Relaxed surfaces of Ti4B2N3 (P-3m1)

Miller indices refer to the conventional cell with roughly a = 3.0 Å, c = 10.6 Å. A slab's termination, or an adsorbate's site, needn't be the most stable one. Unless it was free, the lattice is the bulk crystal's, which may come from another functional.

A (01-13) slab (10 B, 15 N and 20 Ti atoms), relaxed in r2SCAN:
45
Lattice="2.9904 0 0 -1.4952 13.1912 0 0 0 23.7196" pbc="T T F"
B 1.495 4.708 7.393
N 1.495 1.434 7.575
Ti 0 2.936 7.686
N 0 8.687 7.665
N 0 11.64 7.665
B 0 5.339 7.831
Ti 1.495 7.17 7.847
Ti 1.495 10.131 7.826
Ti 1.495 13.176 7.77
B 0 6.288 9.416
Ti 1.495 1.501 9.728
N 0 2.994 9.722
Ti 1.495 4.52 9.715
N 1.495 10.195 9.782
Ti 0 11.706 9.83
N -1.495 13.19 9.772
Ti 0 8.638 9.865
B 1.495 6.867 10.086
B 1.495 7.834 11.532
Ti 0 3.02 11.827
N 1.495 4.511 11.807
Ti 0.001 6.044 11.783
Ti 0 0.03 11.892
N 1.495 1.525 11.86
Ti 1.495 10.198 11.936
N 0 11.731 11.913
B 0 8.408 12.188
B 0 9.375 13.634
N 0 3.052 13.947
Ti 1.495 4.536 13.89
N 0 6.047 13.938
Ti 1.495 7.604 13.854
N 0 0.057 13.997
Ti 1.495 1.55 13.992
Ti 0 11.722 14.004
B 1.495 9.954 14.303
Ti 0 3.066 15.95
Ti 0.001 6.111 15.894
Ti 0 9.072 15.873
B 1.495 10.903 15.888
Ti 0 0.115 16.034
N 1.495 1.617 16.144
N 1.496 4.602 16.055
N 1.496 7.555 16.055
B 0 11.534 16.326

A (01-12) slab (10 B, 15 N and 20 Ti atoms), relaxed in r2SCAN with the first 17 atoms held:
45
Lattice="2.9904 0 0 0 11.8521 0 0 0 26.2641" pbc="T T F"
Ti 0 11.508 10.971
N 1.495 1.132 11.214
Ti 0 2.607 11.457
N 1.495 4.073 11.704
Ti 0 5.592 11.926
B 1.495 7.397 12.009
B 0 7.85 12.748
Ti 1.495 9.655 12.831
N 0 11.175 13.053
Ti 1.495 0.788 13.3
N 0 2.264 13.543
Ti 1.495 3.739 13.786
N 0 5.205 14.034
Ti 1.495 6.724 14.255
B 0 8.529 14.338
B 1.495 8.982 15.078
Ti 0 10.787 15.161
B 1.495 5.43 7.511
B 0 5.627 7.95
Ti 1.495 7.567 8.289
N 0 8.978 8.335
N 0 0.011 8.847
Ti 1.495 10.37 8.758
Ti 1.495 1.446 9.238
N 0 2.895 9.362
Ti 1.495 4.359 9.566
B 0 6.27 9.638
B 1.495 6.707 10.41
Ti 0 8.519 10.524
N 1.495 10.043 10.717
N 1.495 0.462 15.39
Ti 0 1.924 15.622
N 1.495 3.402 15.863
Ti 0 4.863 16.084
N 1.495 6.331 16.365
Ti 0 7.889 16.575
B 1.495 9.712 16.693
Ti 1.495 0.173 17.397
B 0 10.145 17.476
N 0 1.579 17.765
Ti 1.495 3.072 17.836
N 0 4.519 18.224
Ti 1.495 6.004 18.311
N 0 7.436 18.743
Ti 1.495 8.808 18.769
